Relaxed surfaces of ScAu2 (I4/mmm)

Miller indices refer to the conventional cell with roughly a = 3.5 Å, c = 8.8 Å. A slab's termination, or an adsorbate's site, needn't be the most stable one. Unless it was free, the lattice is the bulk crystal's, which may come from another functional.

A (110) slab (6 Au and 3 Sc atoms), relaxed in RPBE:
9
Lattice="5.0947 0 0 -2.5474 4.4521 0 0 0 19.9947" pbc="T T F"
Sc 0 0 7.488
Au 2.547 1.444 7.466
Au 0 3.008 7.466
Sc 2.547 0 9.997
Au 0 1.429 9.997
Au 2.547 3.023 9.997
Sc 0 0 12.507
Au 2.547 1.444 12.529
Au 0 3.008 12.529

A (110) slab with H added as an adsorbate (6 Au, 1 H and 3 Sc atoms), relaxed in RPBE with the first 6 atoms held:
10
Lattice="5.0947 0 0 -2.5474 4.4521 0 0 0 19.9947" pbc="T T F"
Sc 0 0 6.238
Au 2.547 1.444 6.216
Au 0 3.008 6.216
Sc 2.547 0 8.747
Au 0 1.429 8.747
Au 2.547 3.023 8.747
Au 2.542 1.407 11.202
Sc -0.005 0.018 11.27
Au -0.004 3.004 11.352
H -0.024 1.711 12.536

A (110) slab with H added as an adsorbate (6 Au, 1 H and 3 Sc atoms), relaxed in RPBE with the first 6 atoms held:
10
Lattice="5.0947 0 0 -2.5474 4.4521 0 0 0 19.9947" pbc="T T F"
Sc 0 0 6.238
Au 2.547 1.444 6.216
Au 0 3.008 6.216
Sc 2.547 0 8.747
Au 0 1.429 8.747
Au 2.547 3.023 8.747
Sc 0 0 11.269
Au 2.492 1.424 11.319
Au 0.055 3.028 11.319
H -1.274 2.226 12.339
